Relaxed surfaces of Dy2Mn12P7 (P-6)

Miller indices refer to the conventional cell with roughly a = 9.3 Å, c = 3.6 Å. A slab's termination, or an adsorbate's site, needn't be the most stable one. Unless it was free, the lattice is the bulk crystal's, which may come from another functional.

A (10-10) slab with H added as an adsorbate (8 Dy, 1 H, 48 Mn and 28 P atoms, net moment 6.4 μB), relaxed in RPBE with the first 64 atoms held:
85
Lattice="7.2223 0 0 0 9.4857 0 0 0 30.5134" pbc="T T F"
P 0 1.456 6.408
P 3.611 1.456 6.408
Mn 1.806 3.256 6.663
Mn 5.417 3.256 6.663
Mn 1.806 6.256 6.927
Mn 5.417 6.256 6.927
Mn 0 8.636 7.038
Mn 3.611 8.636 7.038
P 0 4.783 7.456
P 3.611 4.783 7.456
Mn 1.806 0.908 7.812
Mn 5.417 0.908 7.812
Mn 0 2.725 8.443
Mn 3.611 2.725 8.443
P 1.806 8.1 8.518
P 5.417 8.1 8.518
Mn 0 6.631 8.804
Mn 3.611 6.631 8.804
Mn 1.806 4.618 9.476
Mn 5.417 4.618 9.476
P 1.806 2.212 9.841
P 5.417 2.212 9.841
Dy 0 0.033 10.217
Dy 3.611 0.033 10.217
Mn 1.806 7.056 10.66
Mn 5.417 7.056 10.66
P 0 5.559 10.887
P 3.611 5.559 10.887
Mn 0 3.208 10.993
Mn 3.611 3.208 10.993
Mn 1.806 1.646 12.123
Mn 5.417 1.646 12.123
P 1.806 8.77 12.277
P 5.417 8.77 12.277
Mn 0 7.263 12.566
Mn 3.611 7.263 12.566
Dy 1.806 4.767 12.943
Dy 5.417 4.767 12.943
P 0 2.576 13.3
P 3.611 2.576 13.3
Mn 0 0.233 13.412
Mn 3.611 0.233 13.412
Mn 1.806 7.942 14.601
Mn 5.417 7.942 14.601
P 0 6.178 14.656
P 3.611 6.178 14.656
Mn 1.806 1.73 14.846
Mn 5.417 1.73 14.846
Mn 0 3.846 15.274
Mn 3.611 3.846 15.274
P 0 0.017 15.663
P 3.611 0.017 15.663
Mn 1.806 5.631 16.045
Mn 5.417 5.631 16.045
Mn 0 7.456 16.627
Mn 3.611 7.456 16.627
P 1.806 3.341 16.702
P 5.417 3.341 16.702
Mn 0 1.861 16.973
Mn 3.611 1.861 16.973
Mn 1.806 9.36 17.593
Mn 5.417 9.36 17.593
P 1.806 6.937 18.023
P 5.417 6.937 18.023
Dy 0 4.762 18.404
Dy 3.611 4.769 18.391
Mn 1.795 2.288 18.828
Mn 5.427 2.288 18.828
P 0 0.772 19.04
P 3.611 0.757 19.063
Mn 0 7.945 19.149
Mn 3.611 7.933 19.144
Mn 1.811 6.452 20.315
Mn 5.412 6.452 20.315
Mn 3.611 2.539 20.549
P 1.798 4.004 20.58
P 5.424 4.004 20.58
Mn 0 2.485 20.7
Dy 1.788 0.038 21.13
Dy 5.435 0.038 21.13
Mn 3.611 5.089 21.533
P 0 7.393 21.458
P 3.611 7.418 21.47
Mn 0 5.083 21.555
H 0 1.262 21.989

A (10-10) slab (8 Dy, 48 Mn and 28 P atoms, net moment 5.7 μB), relaxed in RPBE with the first 64 atoms held:
84
Lattice="7.2223 0 0 0 9.4857 0 0 0 30.5134" pbc="T T F"
P 0 1.456 6.408
P 3.611 1.456 6.408
Mn 1.806 3.256 6.663
Mn 5.417 3.256 6.663
Mn 1.806 6.256 6.927
Mn 5.417 6.256 6.927
Mn 0 8.636 7.038
Mn 3.611 8.636 7.038
P 0 4.783 7.456
P 3.611 4.783 7.456
Mn 1.806 0.908 7.812
Mn 5.417 0.908 7.812
Mn 0 2.725 8.443
Mn 3.611 2.725 8.443
P 1.806 8.1 8.518
P 5.417 8.1 8.518
Mn 0 6.631 8.804
Mn 3.611 6.631 8.804
Mn 1.806 4.618 9.476
Mn 5.417 4.618 9.476
P 1.806 2.212 9.841
P 5.417 2.212 9.841
Dy 0 0.033 10.217
Dy 3.611 0.033 10.217
Mn 1.806 7.056 10.66
Mn 5.417 7.056 10.66
P 0 5.559 10.887
P 3.611 5.559 10.887
Mn 0 3.208 10.993
Mn 3.611 3.208 10.993
Mn 1.806 1.646 12.123
Mn 5.417 1.646 12.123
P 1.806 8.77 12.277
P 5.417 8.77 12.277
Mn 0 7.263 12.566
Mn 3.611 7.263 12.566
Dy 1.806 4.767 12.943
Dy 5.417 4.767 12.943
P 0 2.576 13.3
P 3.611 2.576 13.3
Mn 0 0.233 13.412
Mn 3.611 0.233 13.412
Mn 1.806 7.942 14.601
Mn 5.417 7.942 14.601
P 0 6.178 14.656
P 3.611 6.178 14.656
Mn 1.806 1.73 14.846
Mn 5.417 1.73 14.846
Mn 0 3.846 15.274
Mn 3.611 3.846 15.274
P 0 0.017 15.663
P 3.611 0.017 15.663
Mn 1.806 5.631 16.045
Mn 5.417 5.631 16.045
Mn 0 7.456 16.627
Mn 3.611 7.456 16.627
P 1.806 3.341 16.702
P 5.417 3.341 16.702
Mn 0 1.861 16.973
Mn 3.611 1.861 16.973
Mn 1.806 9.36 17.593
Mn 5.417 9.36 17.593
P 1.806 6.937 18.023
P 5.417 6.937 18.023
Dy 0 4.769 18.397
Dy 3.611 4.769 18.397
Mn 1.806 2.286 18.829
Mn 5.417 2.286 18.829
P 0 0.76 19.052
P 3.611 0.759 19.052
Mn 0 7.94 19.142
Mn 3.611 7.939 19.141
Mn 1.806 6.452 20.318
Mn 5.416 6.452 20.318
Mn 0 2.53 20.567
Mn 3.611 2.53 20.567
P 1.806 4.008 20.597
P 5.417 4.008 20.597
Dy 1.806 0.041 21.108
Dy 5.417 0.041 21.108
P 0 7.415 21.46
P 3.611 7.416 21.46
Mn 0 5.092 21.555
Mn 3.611 5.093 21.554
